Relaxed point defects in Te4O9 (R-3)

Each is one defect in a periodic cell, named by the atoms that it adds and removes. Nearby atoms may have rearranged, and its site needn't be the most stable one. Unless it was free, the lattice is the bulk crystal's, which may come from another functional.

One O vacancy (O71Te32, charge -2), loosely relaxed in r2SCAN+rVV10:
103
Lattice="0 10.7701 4.8215 9.3272 -5.3851 4.8215 9.3272 5.3851 -4.8215" pbc="T T T"
O 9.87 4.035 -3.313
Te 9.281 5.527 -2.174
O 5.558 4.748 -1.82
O 11.728 2.463 -1.724
O 10.822 8.813 -1.718
Te 7.202 2.582 -1.232
Te 12.875 5.025 -1.212
O 8.409 4.089 -1.067
O 10.963 5.259 -1.053
Te 8.061 8.939 -1.117
O 6.96 7.495 -1
O 14.546 1.184 0.919
O 14.869 4.011 0.853
O 5.351 1.324 1.044
O 3.225 2.918 1.044
Te 15.349 -0.574 1.128
O 12.49 2.83 1.14
O 5.635 3.985 1.057
O 10.019 9.419 1.124
O 7.781 10.841 1.095
O 10.176 12.077 1.124
Te 6.108 -0.541 1.2
O 1.073 1.248 1.246
Te 10.513 3.049 1.217
Te 1.209 3.119 1.219
Te 16.055 5.441 1.206
Te 6.791 5.65 1.158
Te 10.756 7.519 1.249
O 17.065 0.178 1.288
Te 5.758 11.184 1.278
Te 11.412 13.707 1.281
O 9.819 -1.475 1.443
O 7.838 0.256 1.414
O 14.544 6.612 1.444
O 12.483 8.321 1.403
O 14.974 9.246 1.419
O 5.571 9.265 1.423
O 10.362 1.156 1.482
O 5.172 6.618 1.458
O 3.088 8.3 1.455
O 12.563 -0.879 1.719
O 8.415 3.203 1.663
O 11.567 5.685 1.742
O 7.956 7.339 1.695
O 13.039 11.364 1.71
O 6.923 13.577 1.736
O 3.367 -0.85 1.763
O 17.825 3.394 1.834
O 2.188 5.623 1.84
Te 4.733 2.726 2.17
Te 9.318 10.794 2.241
Te 14.059 2.636 2.259
Te 9.32 -0.017 2.632
Te 4.618 8.081 2.62
Te 14.003 8.06 2.616
O 5.672 -0.58 3.028
O 10.581 3.584 3.049
O 7.193 5.209 2.978
O 15.298 11.602 3.024
O 11.662 -2.965 3.052
O 16.158 4.995 3.118
O 10.224 7.512 3.07
O 5.923 11.529 3.115
O 0.959 7.596 3.191
O 3.745 1.537 3.344
O 12.901 1.387 3.438
O 6.236 2.492 3.362
O 4.207 4.189 3.359
O 8.345 9.579 3.415
O 10.848 10.542 3.416
O 8.747 12.19 3.436
Te 7.163 -2.852 3.539
Te 7.987 3.278 3.499
O 13.301 4.205 3.453
Te 12.841 -0.466 3.573
Te 2.59 5.165 3.636
Te 11.802 5.268 3.612
Te 8.168 7.681 3.557
Te 3.202 11.341 3.565
Te 12.582 11.347 3.562
O 8.376 -1.259 3.736
O 8.692 1.395 3.746
O 13.055 6.88 3.749
Te 17.56 7.733 3.665
O 6.167 7.936 3.724
O 15.53 7.903 3.732
O 3.961 9.465 3.748
O 13.356 9.486 3.7
O 10.808 -0.247 3.768
O 3.756 6.819 3.762
O 9.92 3.979 5.902
O 7.763 5.521 5.863
O 10.168 6.641 5.867
Te 5.767 5.76 6.018
Te 11.406 8.254 6.039
Te 10.673 2.118 6.146
O 13.005 5.985 6.544
O 6.914 8.297 6.512
O 8.113 1.744 6.71
Te 9.29 5.405 6.999
O 8.292 4.235 8.185
O 10.813 5.131 8.17
O 8.746 6.854 8.155

One O vacancy (O71Te32, charge -4), loosely relaxed in r2SCAN+rVV10:
103
Lattice="0 10.7701 4.8215 9.3272 -5.3851 4.8215 9.3272 5.3851 -4.8215" pbc="T T T"
Te 9.33 5.411 -2.277
O 11.736 2.398 -1.733
O 5.57 4.816 -1.73
O 10.735 8.955 -1.729
Te 7.233 2.544 -1.213
Te 12.875 5.037 -1.198
Te 7.874 8.659 -1.168
O 8.424 4.056 -1.012
O 10.956 5.298 -1.014
O 8.594 6.892 -0.968
O 3.182 2.979 1.048
O 14.472 1.281 1.087
O 0.999 1.426 1.143
O 5.322 1.361 1.061
O 12.396 2.86 1.111
O 14.8 3.947 1.099
O 5.605 3.999 1.079
O 9.977 9.337 1.088
O 7.821 10.882 1.097
O 10.274 11.938 1.064
Te 15.279 -0.586 1.197
O 16.929 0.239 1.212
Te 10.419 3.1 1.214
Te 1.164 3.26 1.201
Te 16.09 5.486 1.246
Te 6.82 5.576 1.209
Te 10.725 7.482 1.192
Te 11.52 13.563 1.216
Te 6.081 -0.579 1.3
Te 5.805 11.175 1.267
O 9.972 14.565 1.319
O 7.826 0.242 1.407
O 10.295 1.204 1.436
O 14.526 6.628 1.365
O 5.246 6.653 1.426
O 12.455 8.276 1.379
O 14.955 9.237 1.406
O 5.662 9.255 1.403
O 9.865 -1.472 1.455
O 3.155 8.367 1.487
O 8.363 3.279 1.729
O 11.579 5.593 1.726
O 8.027 7.259 1.745
O 13 11.285 1.716
O 3.389 -0.88 1.792
O 12.611 -0.797 1.786
O 17.72 3.443 1.818
O 2.347 5.668 1.764
O 6.876 13.673 1.767
Te 4.681 2.732 2.181
Te 13.943 2.692 2.219
Te 9.35 10.756 2.21
Te 9.318 -0.004 2.628
Te 13.984 8.042 2.571
Te 4.707 8.092 2.626
O 7.121 5.189 3.049
O 10.287 7.437 3.049
O 11.643 -2.986 3.064
O 5.647 -0.403 3.113
O 10.584 3.56 3.063
O 16.208 5.178 3.099
O 0.943 7.431 3.126
O 6.051 11.519 3.093
O 15.27 11.559 3.063
O 3.656 1.56 3.337
O 12.971 1.533 3.44
O 15.479 2.438 3.371
O 6.195 2.5 3.39
O 13.375 4.121 3.415
O 4.174 4.178 3.383
O 17.609 9.421 3.439
O 8.386 9.55 3.399
O 10.844 10.493 3.416
O 8.805 12.212 3.368
O 1.722 10.392 3.472
Te 12.587 11.312 3.55
Te 7.334 -2.979 3.609
Te 12.86 -0.377 3.597
Te 7.932 3.27 3.587
Te 2.582 5.229 3.591
Te 11.829 5.235 3.579
Te 17.484 7.58 3.612
Te 8.232 7.653 3.598
Te 3.301 11.332 3.634
O 8.678 1.425 3.736
O 3.829 6.836 3.74
O 13.077 6.787 3.699
O 6.254 7.904 3.726
O 15.474 7.866 3.726
O 13.306 9.408 3.697
O 8.374 -1.172 3.77
O 10.851 -0.101 3.756
O 4.177 9.486 3.778
O 10.235 6.698 5.749
O 7.731 5.456 5.811
O 9.98 4.014 5.959
Te 5.825 5.766 6.035
Te 11.425 8.192 6.031
Te 10.737 2.192 6.114
O 8.017 1.769 6.569
O 13.103 5.996 6.582
O 6.847 8.333 6.598
Te 9.293 5.449 7.129

One O vacancy (O71Te32, charge -1, atomic moments summing to 0.9 μB), loosely relaxed in r2SCAN+rVV10:
103
Lattice="0 10.7701 4.8215 9.3272 -5.3851 4.8215 9.3272 5.3851 -4.8215" pbc="T T T"
O 7.752 5.56 -3.498
O 9.868 4.047 -3.291
Te 9.281 5.525 -2.129
O 5.569 4.733 -1.786
O 11.718 2.45 -1.729
O 10.792 8.833 -1.689
O 6.431 7.707 -1.33
Te 7.213 2.551 -1.23
Te 12.877 5.006 -1.192
Te 7.896 8.843 -1.156
O 8.42 4.069 -1.049
O 10.954 5.248 -1.041
O 14.595 1.226 1.008
O 14.938 3.962 1.031
O 5.333 1.308 1.082
O 12.441 2.832 1.06
O 3.204 2.895 1.072
O 5.605 3.959 1.068
O 10.016 9.397 1.073
O 7.789 10.829 1.054
O 10.183 12.072 1.099
Te 6.105 -0.558 1.236
Te 15.379 -0.602 1.175
Te 10.461 3.049 1.173
Te 6.743 5.604 1.166
Te 10.792 7.514 1.2
O 1.033 1.254 1.302
Te 1.216 3.123 1.256
Te 16.118 5.494 1.254
Te 5.762 11.169 1.267
Te 11.403 13.715 1.283
O 7.83 0.256 1.436
O 12.505 8.334 1.406
O 5.583 9.254 1.417
O 14.999 9.256 1.436
O 9.835 -1.47 1.453
O 10.347 1.16 1.469
O 5.144 6.603 1.463
O 14.578 6.615 1.46
O 3.096 8.312 1.454
O 7.919 7.317 1.645
O 12.583 -0.856 1.731
O 8.388 3.201 1.675
O 11.651 5.678 1.703
O 13.054 11.358 1.716
O 6.925 13.616 1.736
O 3.367 -0.852 1.783
O 17.778 3.427 1.846
O 2.19 5.622 1.849
Te 13.985 2.644 2.211
Te 4.716 2.706 2.205
Te 9.325 10.775 2.199
Te 9.327 -0.015 2.635
Te 4.621 8.078 2.625
Te 14.018 8.075 2.625
O 10.607 3.593 3
O 7.163 5.197 2.976
O 10.228 7.454 3.009
O 15.316 11.615 3.041
O 11.686 -2.951 3.053
O 5.664 -0.594 3.072
O 5.964 11.534 3.097
O 16.267 5.102 3.187
O 0.945 7.595 3.167
O 12.972 1.412 3.449
O 3.731 1.525 3.385
O 6.227 2.483 3.391
O 4.193 4.181 3.373
O 13.382 4.178 3.433
O 8.363 9.558 3.376
O 10.852 10.521 3.382
O 8.757 12.177 3.399
Te 7.976 3.267 3.516
Te 8.17 7.661 3.507
Te 7.196 -2.859 3.555
Te 12.847 -0.468 3.583
Te 11.843 5.254 3.564
Te 3.21 11.339 3.569
Te 12.575 11.341 3.558
Te 2.584 5.178 3.654
O 13.084 6.86 3.74
Te 17.563 7.743 3.663
O 6.176 7.93 3.716
O 3.979 9.472 3.748
O 13.358 9.482 3.716
O 8.406 -1.256 3.754
O 10.833 -0.199 3.767
O 8.697 1.399 3.756
O 3.75 6.83 3.772
O 15.539 7.923 3.751
O 9.928 3.978 5.883
O 7.778 5.542 5.856
O 10.202 6.638 5.856
Te 5.781 5.773 6.032
Te 11.418 8.257 6.04
Te 10.691 2.121 6.132
O 6.934 8.31 6.535
O 13.027 5.986 6.551
O 8.08 1.752 6.692
Te 9.307 5.405 6.984
O 8.775 6.854 8.149
O 8.295 4.236 8.163
O 10.825 5.128 8.162

One O vacancy (O71Te32, charge -3, atomic moments summing to 0.8 μB), loosely relaxed in r2SCAN+rVV10:
103
Lattice="0 10.7701 4.8215 9.3272 -5.3851 4.8215 9.3272 5.3851 -4.8215" pbc="T T T"
Te 9.332 5.417 -2.275
O 11.723 2.388 -1.723
O 5.565 4.821 -1.75
O 10.746 8.953 -1.742
Te 7.241 2.55 -1.214
Te 12.864 5.035 -1.177
Te 7.877 8.655 -1.173
O 8.426 4.068 -1.023
O 10.956 5.293 -1.008
O 8.606 6.893 -0.969
O 3.188 2.961 1.043
O 5.33 1.337 1.067
O 14.5 1.286 1.057
O 0.974 1.433 1.118
O 12.408 2.861 1.096
O 14.839 3.936 1.074
O 5.606 3.983 1.072
O 9.965 9.334 1.085
O 7.812 10.892 1.093
O 10.278 11.935 1.069
Te 15.294 -0.596 1.181
O 16.95 0.23 1.209
Te 10.423 3.085 1.213
Te 1.161 3.27 1.185
Te 6.808 5.583 1.21
Te 10.724 7.484 1.199
Te 11.521 13.556 1.227
Te 6.068 -0.551 1.313
Te 16.105 5.503 1.259
Te 5.805 11.181 1.274
O 9.982 14.58 1.322
O 9.859 -1.473 1.446
O 7.826 0.229 1.421
O 10.3 1.188 1.439
O 14.533 6.633 1.377
O 5.232 6.651 1.44
O 12.454 8.283 1.393
O 14.964 9.241 1.417
O 5.646 9.264 1.418
O 3.145 8.379 1.487
O 8.367 3.25 1.72
O 11.581 5.595 1.727
O 8.004 7.26 1.748
O 13.038 11.3 1.747
O 3.41 -0.889 1.811
O 12.608 -0.827 1.774
O 17.723 3.447 1.812
O 2.324 5.701 1.767
O 6.881 13.679 1.763
Te 4.681 2.733 2.183
Te 13.958 2.691 2.197
Te 9.34 10.752 2.207
Te 9.323 -0.018 2.624
Te 13.98 8.043 2.582
Te 4.692 8.097 2.635
O 7.129 5.17 3.043
O 11.632 -2.974 3.074
O 5.668 -0.444 3.135
O 10.587 3.55 3.059
O 16.218 5.183 3.107
O 10.27 7.43 3.053
O 0.942 7.463 3.147
O 6.041 11.537 3.1
O 15.325 11.567 3.068
O 3.665 1.555 3.335
O 12.978 1.527 3.407
O 15.485 2.431 3.358
O 6.19 2.488 3.386
O 13.392 4.121 3.389
O 4.172 4.187 3.373
O 8.372 9.556 3.397
O 1.653 10.43 3.408
O 10.839 10.477 3.409
O 8.807 12.213 3.365
Te 7.287 -2.973 3.61
Te 12.872 -0.376 3.584
Te 7.93 3.255 3.57
Te 2.576 5.228 3.587
Te 11.839 5.223 3.572
Te 17.492 7.615 3.624
Te 8.219 7.66 3.596
Te 3.262 11.342 3.623
Te 12.565 11.307 3.572
O 10.853 -0.113 3.741
O 8.659 1.382 3.742
O 3.815 6.841 3.75
O 13.08 6.786 3.709
O 6.235 7.917 3.742
O 15.483 7.889 3.73
O 13.314 9.416 3.708
O 8.46 -1.277 3.761
O 4.125 9.496 3.777
O 7.739 5.462 5.798
O 10.24 6.667 5.785
O 9.945 4.042 5.986
Te 5.823 5.757 6.029
Te 11.424 8.197 6.043
Te 10.729 2.202 6.134
O 8.025 1.786 6.588
O 13.089 6.025 6.589
O 6.894 8.299 6.62
Te 9.278 5.468 7.114
O 8.295 4.082 8.242

One interstitial Te atom (O72Te33, charge +2), loosely relaxed in r2SCAN+rVV10:
105
Lattice="0 10.7701 4.8215 9.3272 -5.3851 4.8215 9.3272 5.3851 -4.8215" pbc="T T T"
O 9.832 3.933 -3.409
O 10.248 6.606 -3.397
O 7.762 5.618 -3.346
Te 9.301 5.372 -2.193
O 11.713 2.441 -1.78
O 10.709 8.877 -1.661
O 5.614 4.929 -1.561
Te 12.858 4.911 -1.298
Te 7.81 8.646 -1.159
O 10.855 5.238 -1.118
O 8.658 6.77 -1.051
Te 7.348 2.387 -1.04
O 8.471 4.089 -1.044
Te 10.939 7.524 0.91
O 12.426 2.834 1.014
O 5.686 3.742 1.01
O 9.95 9.318 1.002
O 5.19 9.884 1.023
O 5.247 1.19 1.057
O 14.592 1.304 1.111
O 3.141 2.851 1.096
Te 10.409 2.991 1.108
O 14.861 3.958 1.081
Te 6.873 5.333 1.13
O 7.809 10.851 1.059
O 10.224 11.965 1.064
Te 6.145 -0.649 1.215
Te 11.402 13.617 1.214
Te 1.064 3.138 1.32
Te 16.087 5.53 1.303
O 3.034 8.057 1.302
Te 6.066 11.665 1.273
Te 15.325 -0.509 1.409
O 11.845 5.707 1.416
O 5.203 6.201 1.426
O 12.523 8.444 1.448
O 9.875 -1.435 1.503
O 7.807 0.256 1.48
O 10.362 1.135 1.512
O 14.568 6.667 1.47
O 15.05 9.27 1.496
O 3.277 -0.859 1.668
O 8.371 3.14 1.685
O 13.053 11.328 1.744
O 17.709 3.339 1.837
O 2.166 5.603 1.828
O 7.626 7.328 1.764
O 12.721 -0.924 1.975
O 6.943 13.651 1.967
Te 4.687 2.613 2.192
Te 13.913 2.736 2.196
Te 9.396 10.682 2.196
Te 14.028 8.112 2.647
Te 9.33 -0.031 2.684
O 10.241 7.206 2.664
Te 5.077 7.682 2.682
O 10.573 3.707 2.864
O 5.571 -0.703 3.031
O 7.171 5.06 2.994
O 16.318 5.134 3.149
O 15.296 11.666 3.074
O 0.946 7.547 3.168
O 6.229 11.514 3.161
O 4.174 4.104 3.33
O 13.3 4.185 3.308
Te 11.759 5.369 3.279
O 3.762 9.82 3.293
O 10.914 10.403 3.346
O 11.362 -2.805 3.356
O 3.704 1.44 3.389
O 12.904 1.573 3.365
O 6.201 2.375 3.378
O 15.416 2.468 3.415
O 8.416 9.471 3.359
O 8.921 12.141 3.394
Te 8.328 7.547 3.519
Te 7.171 -2.829 3.617
Te 7.922 3.21 3.552
Te 2.599 5.153 3.632
Te 12.587 11.317 3.583
O 13.074 6.87 3.724
Te 17.564 7.754 3.656
O 8.427 -1.251 3.828
Te 12.856 -0.288 3.772
O 10.854 -0.114 3.843
O 8.7 1.376 3.782
O 3.891 6.734 3.801
O 15.557 7.933 3.768
O 13.417 9.506 3.795
Te 2.996 11.692 3.965
O 6.386 7.677 4.078
O 7.783 5.578 5.861
O 10.264 6.637 5.927
O 9.986 3.994 5.972
Te 10.505 1.998 6.11
Te 5.763 5.783 6.068
Te 12.637 4.607 6.248
Te 11.469 8.263 6.243
O 7.02 8.338 6.584
O 8.08 1.823 6.656
Te 9.253 5.443 7.024
O 13.095 6.704 7.008
O 8.298 4.247 8.205
O 10.802 5.249 8.173
O 8.72 6.85 8.225

One interstitial Te atom (O72Te33, charge +4), loosely relaxed in r2SCAN+rVV10:
105
Lattice="0 10.7701 4.8215 9.3272 -5.3851 4.8215 9.3272 5.3851 -4.8215" pbc="T T T"
O 7.719 5.384 -3.453
O 10.049 6.673 -3.404
Te 9.472 5.215 -2.248
O 8.571 9.272 -2.153
O 11.771 2.451 -1.811
O 5.641 4.658 -1.673
O 11.078 8.603 -1.457
O 8.424 6.644 -1.411
Te 12.984 4.916 -1.342
Te 7.213 2.474 -1.217
O 8.54 4.004 -1.137
O 10.913 5.284 -1.077
Te 7.754 9.299 -0.366
O 9.86 9.344 0.933
O 7.857 10.911 0.943
O 5.343 1.275 1.03
O 12.484 2.781 1.045
O 5.607 3.91 1.049
O 10.271 11.988 1.043
Te 6.208 -0.557 1.077
O 3.199 2.777 1.091
Te 10.854 7.384 1.143
Te 10.419 3.039 1.182
O 14.964 3.897 1.234
Te 6.77 5.56 1.169
Te 11.549 13.564 1.153
Te 15.209 -0.841 1.278
O 14.858 1.311 1.274
Te 5.508 11.261 1.279
O 9.934 14.639 1.3
O 5.189 6.63 1.383
O 3.092 8.247 1.432
O 12.494 8.325 1.424
O 5.55 9.337 1.375
O 9.878 -1.437 1.493
O 7.856 0.325 1.469
O 10.393 1.16 1.505
Te 1.388 3.253 1.525
O 14.605 6.623 1.525
O 15.017 9.234 1.464
Te 16.172 5.559 1.562
O 7.942 7.264 1.64
O 3.265 -0.815 1.653
O 8.436 3.216 1.678
O 11.733 5.625 1.672
O 13.056 11.324 1.677
O 6.886 13.618 1.735
O 12.755 -0.832 1.802
Te 16.828 2.035 1.849
O 2.124 5.347 1.98
Te 4.801 2.648 2.217
Te 9.399 10.746 2.174
Te 13.863 2.725 2.289
Te 4.628 8.048 2.594
Te 9.352 0.012 2.676
Te 14.012 8.088 2.66
O 5.612 -0.754 2.901
O 15.306 11.705 2.938
O 10.649 3.605 2.993
O 7.15 5.162 2.988
O 10.265 7.37 2.957
O 11.732 -2.938 3.107
O 5.935 11.611 3.092
O 15.56 2.489 3.33
O 0.939 7.631 3.252
O 8.377 9.549 3.292
O 10.898 10.469 3.329
O 8.752 12.151 3.309
Te 7.186 -2.778 3.392
O 3.856 1.427 3.387
O 6.323 2.379 3.353
O 4.333 4.121 3.389
O 13.01 1.478 3.455
Te 8.002 3.27 3.544
O 13.366 4.141 3.465
O 16.031 5.301 3.525
Te 8.189 7.634 3.488
Te 12.61 11.343 3.525
Te 11.8 5.274 3.555
Te 12.848 -0.43 3.666
O 3.762 6.776 3.715
O 6.192 7.948 3.668
O 3.984 9.459 3.715
O 13.353 9.496 3.747
Te 3.147 11.312 3.67
O 8.398 -1.212 3.77
O 10.883 -0.215 3.811
O 8.791 1.436 3.806
Te 2.71 5.05 3.787
O 13.092 6.837 3.775
Te 17.551 7.848 3.797
O 15.516 8.01 3.841
O 7.8 5.549 5.814
O 9.943 3.978 5.901
O 10.238 6.64 5.862
Te 5.795 5.73 5.961
Te 11.411 8.235 6.088
Te 10.639 2.163 6.22
O 7.084 8.375 6.365
O 12.943 5.964 6.597
O 8.045 1.757 6.841
Te 9.286 5.432 6.989
O 8.76 6.895 8.126
O 8.247 4.299 8.154
O 10.775 5.14 8.205

One interstitial Te atom (O72Te33, charge +6), loosely relaxed in r2SCAN+rVV10:
105
Lattice="0 10.7701 4.8215 9.3272 -5.3851 4.8215 9.3272 5.3851 -4.8215" pbc="T T T"
O 8.199 5.547 -2.938
Te 9.264 3.992 -2.378
Te 9.408 6.978 -2.372
O 10.737 8.403 -2.144
O 10.838 2.852 -1.93
O 10.469 5.454 -1.812
O 5.796 5.04 -1.574
Te 13.035 4.88 -1.415
Te 7.603 8.926 -0.96
Te 7.226 2.249 -0.939
O 8.634 7.126 -0.682
O 8.618 3.806 -0.637
O 0.813 1.582 0.706
Te 1.594 3.408 0.686
O 9.925 14.521 0.718
O 3.363 2.757 0.802
O 5.353 1.148 1.025
O 12.5 2.923 1.038
O 5.69 3.828 1.041
O 14.912 4.058 1.039
O 9.771 9.255 1.038
O 14.747 1.448 1.078
O 7.677 10.978 1.123
O 10.158 11.829 1.057
Te 11.526 13.266 1.079
Te 6.183 -0.696 1.196
Te 16.035 5.765 1.155
Te 5.662 11.141 1.218
Te 10.464 3.179 1.325
Te 6.862 5.5 1.264
Te 10.773 7.51 1.283
O 9.962 -1.386 1.38
Te 15.082 -0.394 1.355
O 10.332 1.256 1.393
O 5.207 6.525 1.399
O 3.134 8.203 1.424
O 7.82 0.236 1.492
O 14.44 6.755 1.479
O 5.625 9.24 1.468
O 14.856 9.402 1.519
O 12.391 8.52 1.597
O 3.492 -1.143 1.656
O 2.278 5.353 1.71
O 13.129 -0.701 1.8
O 8.453 3.3 1.837
O 11.635 5.687 1.786
O 7.923 7.164 1.792
O 17.557 3.089 2.031
Te 4.795 2.585 2.128
O 12.784 11.889 2.135
O 7.579 13.749 2.072
Te 13.972 2.903 2.199
Te 9.205 10.63 2.206
Te 9.411 0.033 2.598
Te 4.666 7.964 2.581
Te 13.945 8.18 2.701
O 16.381 5.3 2.985
O 0.894 7.407 3.05
O 5.879 11.753 3.015
O 5.63 -0.67 3.098
O 7.019 5.06 3.12
O 10.185 7.435 3.098
O 11.621 -2.946 3.21
O 3.687 1.385 3.189
O 10.759 3.572 3.163
O 15.436 11.644 3.211
O 12.98 1.693 3.346
O 4.162 3.974 3.31
O 10.766 10.27 3.323
O 6.238 2.292 3.37
O 13.491 4.34 3.379
O 8.18 9.469 3.357
O 15.37 2.547 3.486
Te 2.651 5.09 3.541
O 11.058 -0.141 3.587
Te 7.892 3.238 3.649
Te 11.851 5.293 3.633
Te 8.164 7.585 3.621
Te 17.464 7.711 3.585
Te 3.211 11.151 3.645
O 8.763 11.927 3.592
Te 7.341 -2.852 3.666
Te 13.073 -0.146 3.699
O 3.731 6.657 3.727
O 3.982 9.333 3.741
O 8.611 -1.268 3.765
O 8.813 1.391 3.774
O 13.011 7.001 3.839
O 6.115 7.782 3.774
O 15.47 8.025 3.83
Te 12.279 11.249 3.849
O 13.402 9.7 3.896
O 9.938 3.974 5.832
O 7.778 5.512 5.847
O 10.191 6.608 5.851
Te 10.671 2.163 6.043
Te 5.911 5.883 6.198
Te 11.377 8.095 6.178
O 7.893 1.99 6.537
O 12.98 5.929 6.612
O 7.013 8.295 6.635
Te 9.31 5.341 7.019
O 8.263 4.22 8.147
O 10.837 5.003 8.109
O 8.849 6.838 8.094

One interstitial Te atom (O72Te33, charge -2), loosely relaxed in r2SCAN+rVV10:
105
Lattice="0 10.7701 4.8215 9.3272 -5.3851 4.8215 9.3272 5.3851 -4.8215" pbc="T T T"
O 9.961 3.996 -3.362
O 10.412 6.594 -3.405
O 7.859 5.666 -3.329
Te 9.429 5.426 -2.186
O 10.698 9.042 -1.842
O 11.727 2.474 -1.691
O 5.65 4.748 -1.694
O 8.865 1.537 -1.366
O 6.382 7.739 -1.421
Te 7.992 8.666 -1.31
Te 12.977 5.096 -1.155
Te 7.289 2.614 -1.084
O 10.967 5.258 -1.073
O 8.876 6.856 -1.084
O 8.528 4.231 -1.022
O 15.02 3.821 0.812
Te 16.205 5.463 0.93
O 14.712 6.561 0.914
O 12.365 2.828 1.041
O 3.183 2.883 1.043
Te 10.407 2.968 1.046
O 9.89 9.514 1.016
O 14.617 1.211 1.077
O 5.36 1.368 1.058
O 5.545 4.082 1.061
Te 10.672 7.643 1.12
O 7.789 11.081 1.137
O 10.244 12.121 1.085
Te 1.162 3.113 1.171
Te 6.81 5.667 1.222
O 12.38 8.418 1.172
Te 15.498 -0.613 1.302
Te 6.053 -0.517 1.262
O 7.859 0.108 1.339
Te 11.524 13.65 1.306
O 9.94 -1.543 1.384
O 10.348 1.072 1.364
O 14.984 9.295 1.367
O 8.199 3.048 1.51
O 5.28 6.766 1.534
Te 5.83 11.338 1.49
O 2.525 5.68 1.646
O 3.258 8.452 1.591
O 17.809 3.21 1.662
O 5.772 9.421 1.717
O 12.722 -0.968 1.805
O 3.475 -0.85 1.843
O 11.228 5.654 1.771
O 7.996 7.363 1.761
O 13.12 11.454 1.769
O 7.056 13.733 1.869
Te 14.04 2.68 2.138
Te 4.7 2.778 2.184
Te 9.348 10.881 2.211
Te 13.975 8.062 2.444
Te 9.364 -0.106 2.551
Te 4.741 8.171 2.765
O 10.212 3.417 2.889
O 16.368 5.095 2.866
O 7.247 5.17 2.986
O 1.079 7.345 2.972
O 10.273 7.755 3.011
O 5.7 -0.431 3.124
O 15.398 11.496 3.114
O 11.618 -2.984 3.213
O 3.655 1.579 3.303
O 6.175 2.513 3.348
O 10.88 10.546 3.343
O 6.121 11.682 3.348
O 13.04 1.397 3.427
Te 8.003 3.158 3.397
O 4.15 4.206 3.372
O 8.326 9.705 3.386
Te 2.59 5.318 3.52
Te 17.5 7.517 3.47
Te 7.225 -2.959 3.62
Te 12.898 -0.448 3.64
O 8.64 1.263 3.649
Te 10.853 5.387 3.649
Te 8.256 7.815 3.591
Te 12.626 11.302 3.608
O 8.49 -1.384 3.662
O 10.867 -0.211 3.707
Te 13.86 5.126 3.662
O 15.616 7.859 3.728
O 13.334 9.475 3.684
O 3.862 6.863 3.828
Te 3.166 11.347 3.794
O 6.268 7.96 3.881
O 4.074 9.523 3.93
O 12.216 4.08 4.007
O 12.406 6.523 4.114
O 10.024 3.955 5.909
O 7.847 5.5 5.916
Te 10.957 2.144 6.002
O 10.271 6.56 5.999
Te 5.855 5.811 6.063
Te 11.533 8.146 6.156
O 8.054 1.829 6.437
O 6.818 8.244 6.637
O 13.101 6.062 6.828
Te 9.339 5.29 7.08
O 8.403 4.062 8.214
O 8.802 6.726 8.246
O 10.864 5.031 8.265

One interstitial Te atom (O72Te33, charge -4), loosely relaxed in r2SCAN+rVV10:
105
Lattice="0 10.7701 4.8215 9.3272 -5.3851 4.8215 9.3272 5.3851 -4.8215" pbc="T T T"
O 10.477 6.54 -3.394
O 9.997 3.961 -3.335
O 7.896 5.62 -3.317
Te 9.474 5.383 -2.175
O 10.609 9.116 -1.996
O 5.68 4.747 -1.699
O 11.604 2.468 -1.623
O 6.423 7.765 -1.402
Te 8.059 8.658 -1.416
O 8.88 1.518 -1.349
Te 13.044 5.104 -1.091
O 11.001 5.232 -1.052
O 8.919 6.832 -1.101
Te 7.313 2.589 -1.029
O 8.552 4.216 -1.002
O 14.45 6.4 0.738
O 15.059 3.804 0.764
Te 16.107 5.548 0.821
O 12.378 2.805 0.961
O 3.172 2.877 1.032
Te 10.465 3.013 1.03
O 9.869 9.491 1.016
O 14.678 1.194 1.058
O 5.381 1.427 1.101
Te 1.129 3.038 1.057
O 5.519 4.11 1.088
Te 10.613 7.603 1.144
O 12.318 8.468 1.144
O 10.222 12.106 1.076
Te 6.804 5.649 1.221
O 7.773 11.073 1.163
Te 15.547 -0.662 1.287
Te 6.065 -0.487 1.271
O 7.868 0.174 1.35
Te 11.553 13.587 1.339
O 9.932 -1.532 1.403
O 10.345 1.117 1.366
O 17.802 3.042 1.545
O 2.72 5.663 1.508
O 5.332 6.824 1.487
O 8.204 3.179 1.568
Te 5.798 11.364 1.591
O 11.33 5.69 1.748
O 3.264 8.52 1.658
O 12.733 -1.015 1.79
O 8.101 7.311 1.771
O 5.808 9.426 1.773
O 12.979 11.631 1.778
O 3.562 -0.938 1.911
O 7.074 13.697 1.929
Te 14.079 2.676 2.111
Te 4.657 2.802 2.206
Te 13.906 8.254 2.236
Te 9.336 10.865 2.208
Te 9.37 -0.07 2.56
O 0.958 7.205 2.611
O 16.526 5.022 2.706
Te 4.764 8.18 2.767
O 10.355 3.478 2.882
O 7.166 5.213 3.02
O 10.334 7.772 3.026
O 15.377 11.577 3.033
O 5.737 -0.345 3.138
O 11.607 -2.995 3.262
O 3.616 1.566 3.278
Te 2.514 5.39 3.345
O 13.048 1.342 3.407
O 6.159 2.572 3.393
Te 7.971 3.234 3.436
O 4.047 4.175 3.396
O 8.345 9.678 3.395
O 10.861 10.539 3.353
O 6.18 11.644 3.469
Te 7.216 -2.931 3.639
Te 12.925 -0.495 3.621
Te 17.251 7.368 3.552
Te 8.309 7.787 3.61
O 13.335 9.538 3.555
O 1.584 10.358 3.585
Te 12.569 11.382 3.608
O 8.449 -1.293 3.674
O 10.867 -0.226 3.7
O 8.695 1.351 3.651
Te 11.049 5.322 3.656
Te 14.179 5.322 3.739
O 3.869 6.862 3.794
O 17.114 9.186 3.824
O 6.323 7.916 3.855
Te 3.161 11.281 3.89
O 12.479 4.151 4.004
O 12.676 6.624 3.961
O 15.334 7.187 3.982
O 4.167 9.499 4
O 10.155 3.907 5.601
Te 11.064 2.197 5.75
O 7.756 5.651 5.735
O 5.537 4.128 5.987
Te 5.889 6.027 5.952
O 10.249 6.512 6.046
Te 11.484 8.075 6.211
O 7.509 1.991 6.497
O 6.825 8.332 6.63
O 13.073 6.006 6.904
Te 9.259 5.195 7.097
O 8.775 6.822 8.254
